Relaxed structures from a DFT study of SiCH2CHCH2 adsorbed on Si-terminated IrSi(011) (axes b < a < c)

They can include metastable forms and reference structures, such as a clean host or a free molecule. Learned potentials proposed many of the starting structures, and made any amorphous part.

A slab (C3H5Ir48Si49), relaxed in rev-vdW-DF2 with the first 48 atoms held:
105
Lattice="13.176 0 0 -5.5698 11.9409 0 0 0 25" pbc="T T F"
Si 6.923 2.416 6
Si -0.296 2.818 6
Si 2.237 5.401 6
Si 8.194 5.803 6
Si -2.449 8.386 6
Si 3.507 8.788 6
Si 6.04 11.371 6
Si -1.179 11.774 6
Ir 0.398 0.6 6.788
Ir 4.62 2.107 6.788
Ir 8.888 3.585 6.788
Ir -0.066 5.092 6.788
Ir 4.201 6.571 6.788
Ir 8.423 8.078 6.788
Ir -0.485 9.556 6.788
Ir 3.737 11.063 6.788
Ir 6.696 0.194 7.05
Ir 10.963 1.672 7.05
Ir 2.009 3.179 7.05
Ir 6.277 4.657 7.05
Ir -2.677 6.164 7.05
Ir 1.59 7.643 7.05
Ir 5.812 9.15 7.05
Ir -3.096 10.628 7.05
Si 2.703 0.961 7.837
Si 8.66 1.364 7.837
Si 11.193 3.947 7.837
Si 3.973 4.349 7.837
Si 6.506 6.932 7.837
Si -0.713 7.334 7.837
Si 1.82 9.917 7.837
Si 7.777 10.319 7.837
Si 12.434 0.724 8.916
Si 5.215 1.126 8.916
Si 7.747 3.709 8.916
Si 0.528 4.111 8.916
Si 3.061 6.694 8.916
Si 9.018 7.096 8.916
Si -1.625 9.68 8.916
Si 4.331 10.082 8.916
Ir 10.131 0.415 9.704
Ir 1.222 1.894 9.704
Ir 5.444 3.401 9.704
Ir 9.712 4.879 9.704
Ir 0.758 6.386 9.704
Ir 5.025 7.864 9.704
Ir -3.929 9.371 9.704
Ir 0.339 10.849 9.704
Ir 3.31 0.005 9.924
Ir 7.524 1.505 9.91
Ir -1.382 2.979 9.939
Ir 2.841 4.489 9.926
Ir 7.121 5.969 9.918
Ir -1.852 7.473 9.91
Ir 2.428 8.95 9.922
Ir 6.664 10.483 9.944
Si 9.492 2.671 10.728
Si 4.83 5.637 10.746
Si 0.128 8.624 10.744
Si 2.634 11.233 10.739
Si 3.516 2.283 10.772
Si -1.178 5.258 10.763
Si 7.319 8.25 10.751
Si -4.537 11.605 10.784
Si 0.142 2.171 11.749
Si 6.138 2.507 11.883
Si 8.643 5.117 11.912
Si 1.433 5.471 11.904
Si 3.923 8.123 11.883
Si -3.227 8.487 11.887
Si -0.797 11.11 11.893
Si 5.261 11.473 11.885
Ir 6.845 0.287 12.578
Ir 2.173 3.3 12.64
Ir 6.32 4.843 12.597
Ir -2.484 6.252 12.578
Ir 1.599 7.804 12.587
Ir 5.985 9.267 12.609
Ir -3.106 10.834 12.639
Ir 10.993 1.82 12.694
Ir 4.203 1.364 12.833
Ir 8.39 2.878 12.773
Ir 3.704 5.885 12.8
Ir 8.024 7.321 12.807
Ir -1 8.858 12.804
Ir 3.314 10.299 12.796
Ir -0.51 4.259 12.936
Ir 7.482 11.914 12.907
Si 9.08 0.64 13.434
Si 4.437 3.652 13.425
Si 5.683 7.039 13.402
Si 8.215 9.616 13.448
Si 0.977 10.014 13.399
Si 1.89 1.107 13.526
Si -0.271 6.599 13.451
Si 10.308 4.082 13.659
Si -0.41 2.175 14.301
C 10.272 4.098 15.684
H 9.212 4.267 15.915
H -2.276 4.954 15.96
H 10.063 1.979 16.083
C 10.772 2.813 16.082
C -1.027 2.492 16.245
H -0.362 3.309 16.55
H 12.364 1.546 16.753

A slab (C3H5Ir48Si49), relaxed in rev-vdW-DF2 with the first 48 atoms held:
105
Lattice="13.176 0 0 -5.5698 11.9409 0 0 0 25" pbc="T T F"
Si 6.923 2.416 6
Si -0.296 2.818 6
Si 2.237 5.401 6
Si 8.194 5.803 6
Si -2.449 8.386 6
Si 3.507 8.788 6
Si 6.04 11.371 6
Si -1.179 11.774 6
Ir 0.398 0.6 6.788
Ir 4.62 2.107 6.788
Ir 8.888 3.585 6.788
Ir -0.066 5.092 6.788
Ir 4.201 6.571 6.788
Ir 8.423 8.078 6.788
Ir -0.485 9.556 6.788
Ir 3.737 11.063 6.788
Ir 6.696 0.194 7.05
Ir 10.963 1.672 7.05
Ir 2.009 3.179 7.05
Ir 6.277 4.657 7.05
Ir -2.677 6.164 7.05
Ir 1.59 7.643 7.05
Ir 5.812 9.15 7.05
Ir -3.096 10.628 7.05
Si 2.703 0.961 7.837
Si 8.66 1.364 7.837
Si 11.193 3.947 7.837
Si 3.973 4.349 7.837
Si 6.506 6.932 7.837
Si -0.713 7.334 7.837
Si 1.82 9.917 7.837
Si 7.777 10.319 7.837
Si 12.434 0.724 8.916
Si 5.215 1.126 8.916
Si 7.747 3.709 8.916
Si 0.528 4.111 8.916
Si 3.061 6.694 8.916
Si 9.018 7.096 8.916
Si -1.625 9.68 8.916
Si 4.331 10.082 8.916
Ir 10.131 0.415 9.704
Ir 1.222 1.894 9.704
Ir 5.444 3.401 9.704
Ir 9.712 4.879 9.704
Ir 0.758 6.386 9.704
Ir 5.025 7.864 9.704
Ir -3.929 9.371 9.704
Ir 0.339 10.849 9.704
Ir 3.325 0.02 9.948
Ir -1.363 2.976 9.907
Ir 2.838 4.485 9.912
Ir 7.116 5.963 9.917
Ir -1.851 7.473 9.908
Ir 2.421 8.944 9.91
Ir 6.641 10.456 9.915
Ir 7.551 1.513 10.015
Si 9.542 2.669 10.721
Si -1.178 5.258 10.726
Si 4.799 5.661 10.721
Si 7.311 8.241 10.732
Si 0.133 8.618 10.732
Si 2.647 11.2 10.741
Si -4.546 11.6 10.737
Si 3.486 2.277 10.765
Si 6.068 2.42 11.734
Si 0.097 2.082 11.874
Si 8.602 5.03 11.92
Si 1.438 5.434 11.884
Si 3.894 8.1 11.877
Si -3.25 8.428 11.873
Si -0.771 11.054 11.89
Si 5.249 11.412 11.867
Ir 10.915 1.85 12.519
Ir 6.238 4.779 12.509
Ir -2.543 6.188 12.548
Ir 2.169 3.209 12.602
Ir 1.585 7.774 12.573
Ir 5.958 9.211 12.587
Ir -3.087 10.779 12.598
Ir 6.781 0.203 12.809
Ir -0.502 4.255 12.751
Ir 3.664 5.854 12.787
Ir 7.989 7.258 12.771
Ir -1.025 8.789 12.776
Ir 3.297 10.278 12.809
Ir 7.475 11.8 12.787
Ir 4.231 1.304 12.93
Ir 8.201 2.768 12.884
Si -0.309 6.543 13.404
Si 5.655 6.996 13.387
Si 8.209 9.547 13.408
Si 9.172 0.583 13.45
Si 1.84 1.013 13.459
Si 4.362 3.671 13.479
Si 0.947 9.909 13.468
Si 10.41 3.982 13.603
Si 6.22 2.017 14.246
H 7.726 4.556 14.835
C 8.198 3.569 14.933
C 9.654 3.753 15.346
C 7.257 2.652 15.728
H 10.092 2.832 15.764
H 9.803 4.588 16.05
H 7.784 1.769 16.126
H 6.719 3.159 16.544

A slab (C3H5Ir48Si49), relaxed in rev-vdW-DF2 with the first 48 atoms held:
105
Lattice="13.176 0 0 -5.5698 11.9409 0 0 0 25" pbc="T T F"
Si 6.923 2.416 6
Si -0.296 2.818 6
Si 2.237 5.401 6
Si 8.194 5.803 6
Si -2.449 8.386 6
Si 3.507 8.788 6
Si 6.04 11.371 6
Si -1.179 11.774 6
Ir 0.398 0.6 6.788
Ir 4.62 2.107 6.788
Ir 8.888 3.585 6.788
Ir -0.066 5.092 6.788
Ir 4.201 6.571 6.788
Ir 8.423 8.078 6.788
Ir -0.485 9.556 6.788
Ir 3.737 11.063 6.788
Ir 6.696 0.194 7.05
Ir 10.963 1.672 7.05
Ir 2.009 3.179 7.05
Ir 6.277 4.657 7.05
Ir -2.677 6.164 7.05
Ir 1.59 7.643 7.05
Ir 5.812 9.15 7.05
Ir -3.096 10.628 7.05
Si 2.703 0.961 7.837
Si 8.66 1.364 7.837
Si 11.193 3.947 7.837
Si 3.973 4.349 7.837
Si 6.506 6.932 7.837
Si -0.713 7.334 7.837
Si 1.82 9.917 7.837
Si 7.777 10.319 7.837
Si 12.434 0.724 8.916
Si 5.215 1.126 8.916
Si 7.747 3.709 8.916
Si 0.528 4.111 8.916
Si 3.061 6.694 8.916
Si 9.018 7.096 8.916
Si -1.625 9.68 8.916
Si 4.331 10.082 8.916
Ir 10.131 0.415 9.704
Ir 1.222 1.894 9.704
Ir 5.444 3.401 9.704
Ir 9.712 4.879 9.704
Ir 0.758 6.386 9.704
Ir 5.025 7.864 9.704
Ir -3.929 9.371 9.704
Ir 0.339 10.849 9.704
Ir 7.522 1.503 9.914
Ir -1.379 2.976 9.909
Ir 2.838 4.49 9.914
Ir 2.425 8.942 9.916
Ir 6.645 10.459 9.919
Ir 7.125 5.998 9.956
Ir -1.841 7.476 9.955
Ir -2.263 11.925 9.987
Si 3.503 2.294 10.733
Si 9.496 2.656 10.727
Si -1.142 5.241 10.716
Si 2.627 11.225 10.732
Si 4.824 5.639 10.758
Si 7.317 8.266 10.772
Si 0.13 8.626 10.756
Si -4.539 11.591 10.759
Si -3.245 8.581 11.784
Si 0.104 2.153 11.852
Si 6.124 2.503 11.879
Si 8.586 5.107 11.872
Si 1.472 5.487 11.86
Si 3.925 8.103 11.889
Si -0.819 11.055 11.918
Si 5.246 11.41 11.873
Ir 10.971 1.823 12.54
Ir 6.815 0.252 12.563
Ir 2.151 3.298 12.602
Ir 6.306 4.861 12.63
Ir 1.584 7.841 12.578
Ir 5.992 9.211 12.613
Ir -2.585 6.173 12.662
Ir 4.182 1.357 12.77
Ir 8.353 2.846 12.789
Ir -0.5 4.324 12.803
Ir 3.691 5.878 12.818
Ir 3.3 10.282 12.791
Ir 7.477 11.829 12.767
Ir 8.109 7.369 12.884
Ir -3.049 10.799 12.866
Ir -1.051 8.752 12.971
Si 9.085 0.619 13.389
Si 1.81 1.108 13.375
Si 4.415 3.626 13.414
Si 10.344 3.962 13.433
Si 0.958 10.002 13.45
Si -0.182 6.548 13.453
Si 5.69 7.031 13.451
Si 8.068 9.71 13.764
Si -2.993 7.86 14.187
C -3.154 10.816 15.065
H -2.148 10.535 15.407
C -4.246 9.832 15.499
H -3.367 11.825 15.452
C -3.619 8.473 15.856
H 8.801 7.75 16.203
H 8.298 10.212 16.32
H -2.823 8.565 16.613

A slab (C3H5Ir48Si49), relaxed in rev-vdW-DF2 with the first 48 atoms held:
105
Lattice="13.176 0 0 -5.5698 11.9409 0 0 0 25" pbc="T T F"
Si 6.923 2.416 6
Si -0.296 2.818 6
Si 2.237 5.401 6
Si 8.194 5.803 6
Si -2.449 8.386 6
Si 3.507 8.788 6
Si 6.04 11.371 6
Si -1.179 11.774 6
Ir 0.398 0.6 6.788
Ir 4.62 2.107 6.788
Ir 8.888 3.585 6.788
Ir -0.066 5.092 6.788
Ir 4.201 6.571 6.788
Ir 8.423 8.078 6.788
Ir -0.485 9.556 6.788
Ir 3.737 11.063 6.788
Ir 6.696 0.194 7.05
Ir 10.963 1.672 7.05
Ir 2.009 3.179 7.05
Ir 6.277 4.657 7.05
Ir -2.677 6.164 7.05
Ir 1.59 7.643 7.05
Ir 5.812 9.15 7.05
Ir -3.096 10.628 7.05
Si 2.703 0.961 7.837
Si 8.66 1.364 7.837
Si 11.193 3.947 7.837
Si 3.973 4.349 7.837
Si 6.506 6.932 7.837
Si -0.713 7.334 7.837
Si 1.82 9.917 7.837
Si 7.777 10.319 7.837
Si 12.434 0.724 8.916
Si 5.215 1.126 8.916
Si 7.747 3.709 8.916
Si 0.528 4.111 8.916
Si 3.061 6.694 8.916
Si 9.018 7.096 8.916
Si -1.625 9.68 8.916
Si 4.331 10.082 8.916
Ir 10.131 0.415 9.704
Ir 1.222 1.894 9.704
Ir 5.444 3.401 9.704
Ir 9.712 4.879 9.704
Ir 0.758 6.386 9.704
Ir 5.025 7.864 9.704
Ir -3.929 9.371 9.704
Ir 0.339 10.849 9.704
Ir -1.373 2.985 9.926
Ir 2.834 4.48 9.924
Ir 7.12 5.966 9.907
Ir -1.859 7.477 9.932
Ir 2.438 8.957 9.86
Ir 6.639 10.462 9.918
Ir -2.278 11.935 9.943
Ir 7.517 1.482 9.989
Si 0.134 8.636 10.64
Si 4.824 5.636 10.706
Si 7.307 8.252 10.743
Si -4.574 11.618 10.741
Si 3.519 2.26 10.792
Si 9.525 2.644 10.751
Si -1.17 5.26 10.8
Si 2.597 11.211 10.789
Si -0.733 11.182 11.714
Si 3.939 8.135 11.849
Si 0.091 2.209 11.897
Si 8.623 5.13 11.883
Si 1.414 5.477 11.933
Si -3.27 8.515 11.873
Si 5.261 11.485 11.896
Si 6.137 2.367 11.976
Ir 1.606 7.81 12.339
Ir 6.3 4.796 12.519
Ir 10.993 1.871 12.65
Ir 2.193 3.277 12.604
Ir -2.509 6.286 12.614
Ir 5.966 9.265 12.615
Ir -1.019 8.911 12.668
Ir 8.369 2.848 12.788
Ir 3.697 5.862 12.754
Ir 7.999 7.32 12.798
Ir 3.298 10.304 12.834
Ir -3.018 10.799 12.808
Ir 7.521 11.842 12.816
Ir -0.465 4.419 12.895
Ir 4.173 1.322 13.034
Ir 6.645 0.045 13.078
Si 9.076 0.63 13.442
Si 4.434 3.653 13.441
Si 10.352 4.068 13.449
Si 5.667 7.012 13.373
Si 1.801 1.119 13.452
Si 8.212 9.596 13.468
Si -0.232 6.811 13.683
Si 1.165 9.582 13.822
Si -0.976 11.004 14.179
C 0.034 7.53 15.489
C 0.483 9.031 15.554
C -0.644 10.075 15.837
H 0.808 6.902 15.963
H -0.895 7.379 16.064
H -1.589 9.6 16.146
H 1.262 9.131 16.328
H -0.34 10.789 16.617

A slab (C3H5Ir48Si49), relaxed in rev-vdW-DF2 with the first 48 atoms held:
105
Lattice="13.176 0 0 -5.5698 11.9409 0 0 0 25" pbc="T T F"
Si 6.923 2.416 6
Si -0.296 2.818 6
Si 2.237 5.401 6
Si 8.194 5.803 6
Si -2.449 8.386 6
Si 3.507 8.788 6
Si 6.04 11.371 6
Si -1.179 11.774 6
Ir 0.398 0.6 6.788
Ir 4.62 2.107 6.788
Ir 8.888 3.585 6.788
Ir -0.066 5.092 6.788
Ir 4.201 6.571 6.788
Ir 8.423 8.078 6.788
Ir -0.485 9.556 6.788
Ir 3.737 11.063 6.788
Ir 6.696 0.194 7.05
Ir 10.963 1.672 7.05
Ir 2.009 3.179 7.05
Ir 6.277 4.657 7.05
Ir -2.677 6.164 7.05
Ir 1.59 7.643 7.05
Ir 5.812 9.15 7.05
Ir -3.096 10.628 7.05
Si 2.703 0.961 7.837
Si 8.66 1.364 7.837
Si 11.193 3.947 7.837
Si 3.973 4.349 7.837
Si 6.506 6.932 7.837
Si -0.713 7.334 7.837
Si 1.82 9.917 7.837
Si 7.777 10.319 7.837
Si 12.434 0.724 8.916
Si 5.215 1.126 8.916
Si 7.747 3.709 8.916
Si 0.528 4.111 8.916
Si 3.061 6.694 8.916
Si 9.018 7.096 8.916
Si -1.625 9.68 8.916
Si 4.331 10.082 8.916
Ir 10.131 0.415 9.704
Ir 1.222 1.894 9.704
Ir 5.444 3.401 9.704
Ir 9.712 4.879 9.704
Ir 0.758 6.386 9.704
Ir 5.025 7.864 9.704
Ir -3.929 9.371 9.704
Ir 0.339 10.849 9.704
Ir 7.538 1.51 9.926
Ir -1.378 2.977 9.922
Ir 2.84 4.49 9.92
Ir 7.114 5.956 9.911
Ir -1.844 7.48 9.915
Ir 2.432 8.974 9.941
Ir 6.657 10.47 9.918
Ir -2.268 11.927 9.922
Si 3.517 2.269 10.749
Si -1.174 5.261 10.746
Si 4.826 5.637 10.747
Si 7.354 8.23 10.691
Si 9.517 2.657 10.767
Si 0.134 8.628 10.753
Si 2.639 11.232 10.781
Si -4.566 11.61 10.81
Si 5.291 11.524 11.77
Si 0.111 2.117 11.906
Si 6.156 2.5 11.895
Si 8.602 5.129 11.88
Si 1.452 5.487 11.881
Si 3.898 8.079 11.876
Si -3.221 8.49 11.872
Si -0.763 11.109 11.889
Ir 5.889 9.2 12.49
Ir 6.895 0.272 12.611
Ir 2.155 3.252 12.597
Ir 6.288 4.855 12.591
Ir -2.53 6.281 12.587
Ir 1.62 7.85 12.612
Ir -3.09 10.834 12.633
Ir 11.007 1.879 12.655
Ir 4.214 1.349 12.808
Ir 8.386 2.903 12.83
Ir -0.481 4.349 12.806
Ir 3.675 5.858 12.777
Ir 7.964 7.314 12.768
Ir -0.991 8.874 12.818
Ir 3.404 10.338 12.97
Ir 7.44 11.779 13.031
Si 4.422 3.639 13.421
Si 10.36 4.081 13.432
Si -0.27 6.628 13.416
Si 1.006 10.021 13.448
Si 9.127 0.701 13.47
Si 1.862 1.064 13.467
Si 8.272 9.543 13.452
Si 5.652 7.039 13.612
Si 5.577 10.661 14.304
C 5.412 7.312 15.583
H 4.324 7.358 15.729
H 5.828 6.368 15.968
C 6.124 8.477 16.047
H 7.212 8.385 16.148
C 5.562 9.758 16.22
H 4.482 9.8 16.41
H 6.143 10.476 16.807
